Relaxed point defects in HfZr2Se6 (P-3m1)

Each is one defect in a periodic cell, named by the atoms that it adds and removes. Nearby atoms may have rearranged, and its site needn't be the most stable one. Unless it was free, the lattice is the bulk crystal's, which may come from another functional.

One interstitial Se atom (Hf7Se43Zr14), relaxed in HSE06:
64
Lattice="7.5514 6.5397 0 9.4393 -3.2699 0 3.7757 0 -18.5739" pbc="T T T"
Se 7.44 2.064 -17.226
Se 14.99 2.065 -17.23
Se 18.784 2.075 -17.156
Se 13.135 5.342 -17.155
Se 9.341 -1.201 -17.147
Se 13.149 -1.187 -17.148
Se 11.237 2.09 -17.147
Se 16.401 2.044 -14.286
Se 8.11 3.274 -14.255
Se 5.671 0.991 -13.901
Se 13.168 1.168 -13.882
Se 11.403 -2.163 -13.773
Se 9.592 0.929 -13.761
Se 11.407 4.346 -13.764
Se 15.084 4.533 -13.802
Zr 15.353 0.11 -12.68
Zr 11.548 -0.003 -12.209
Zr 3.859 0.059 -12.249
Zr 7.618 0.069 -12.186
Zr 13.318 3.33 -12.234
Zr 9.679 3.177 -12.115
Zr 17.048 3.461 -12.118
Se 13.466 -1.049 -10.785
Se 15.203 2.096 -10.795
Se 7.537 2.307 -10.774
Se 9.443 5.414 -10.761
Se 5.724 -1.083 -10.654
Se 9.467 -0.979 -10.61
Se 11.513 2.118 -10.605
Se 11.343 -2.199 -7.749
Se 5.675 1.071 -7.741
Se 9.446 1.076 -7.74
Se 13.231 1.071 -7.735
Se 7.559 4.339 -7.747
Se 11.337 4.341 -7.747
Se 15.112 4.339 -7.748
Zr 3.784 -0.027 -6.186
Zr 7.553 -0.028 -6.185
Zr 11.331 -0.026 -6.185
Zr 5.674 3.242 -6.18
Zr 13.221 3.248 -6.183
Zr 16.997 3.245 -6.193
Zr 9.443 3.251 -6.185
Se 5.663 -1.122 -4.621
Se 9.438 -1.126 -4.629
Se 3.774 2.144 -4.628
Se 7.556 2.144 -4.624
Se 11.326 2.146 -4.63
Se 15.104 2.148 -4.629
Se 9.437 5.421 -4.627
Se 1.788 0.974 -1.674
Se 9.322 0.998 -1.67
Se 13.147 1.009 -1.668
Se 7.461 4.283 -1.661
Se 11.245 4.267 -1.673
Se 7.481 -2.261 -1.638
Se 5.6 0.99 -1.647
Hf 11.228 -0.103 -0.182
Hf 3.692 -0.11 -0.14
Hf 7.468 -0.097 -0.085
Hf 5.581 3.17 -0.131
Hf 9.34 3.183 -0.14
Hf 13.133 3.179 -0.134
Hf 7.468 6.445 -0.098
